Relaxed crystal structures

MgCd3S4 (Pmn21), relaxed in r2SCAN+rVV10:
{"group": "Pmn2_1", "cell": {"a": 8.208, "b": 7.108, "c": 6.67}, "sites": [["Mg", "2a", 0, 0.8323, 0], ["Cd", "2a", 0, 0.1647, 0.5001], ["Cd", "4b", 0.2495, 0.3326, 0.0008], ["S", "2a", 0, 0.8312, 0.3652], ["S", "2a", 0, 0.1561, 0.8808], ["S", "4b", 0.2565, 0.3293, 0.3814]]}

BaCd3S4 (P3121), relaxed in r2SCAN+rVV10:
{"group": "P3_121", "cell": {"a": 6.76, "c": 16.243}, "sites": [["Ba", "3a", 0.4463, 0, "1/3"], ["Cd", "3b", 0.2805, 0, "5/6"], ["Cd", "6c", 0.3379, 0.9131, 0.0886], ["S", "6c", 0.0067, 0.5352, 0.0516], ["S", "6c", 0.3455, 0.2323, 0.1648]]}

MgCd3S4 (Cmcm), relaxed in r2SCAN+rVV10:
{"group": "Cmcm", "cell": {"a": 9.999, "b": 9.787, "c": 8.323}, "sites": [["Mg", "4c", 0, 0.1743, 0.25], ["Cd", "4c", 0, 0.8229, 0.25], ["Cd", "8e", 0.3223, 0, 0], ["S", "8g", 0.1838, 0.0081, 0.25], ["S", "8f", 0, 0.3101, 0.0068]]}

Tl3TaS4 (I-43m), relaxed in r2SCAN+rVV10:
{"group": "I-43m", "cell": {"a": 7.657}, "sites": [["Ta", "2a", 0, 0, 0], ["Tl", "6b", 0, 0.5, 0.5], ["S", "8c", 0.1717, 0.1717, 0.1717]]}

CaCd3S4 (Pmn21), relaxed in r2SCAN+rVV10:
{"group": "Pmn2_1", "cell": {"a": 8.485, "b": 7.352, "c": 6.754}, "sites": [["Ca", "2a", 0, 0.836, 0], ["Cd", "2a", 0, 0.1759, 0.5051], ["Cd", "4b", 0.2522, 0.3355, 0.0023], ["S", "2a", 0, 0.8406, 0.4036], ["S", "2a", 0, 0.186, 0.8807], ["S", "4b", 0.2401, 0.3406, 0.3781]]}

CdZn3S4 (R3m), relaxed in r2SCAN+rVV10:
{"group": "R3m", "cell": {"a": 3.864, "c": 38.337}, "sites": [["Cd", "3a", 0, 0, 0], ["Zn", "3a", 0, 0, 0.245], ["Zn", "3a", 0, 0, 0.4984], ["Zn", "3a", 0, 0, 0.7517], ["S", "3a", 0, 0, 0.0656], ["S", "3a", 0, 0, 0.3053], ["S", "3a", 0, 0, 0.559], ["S", "3a", 0, 0, 0.8123]]}
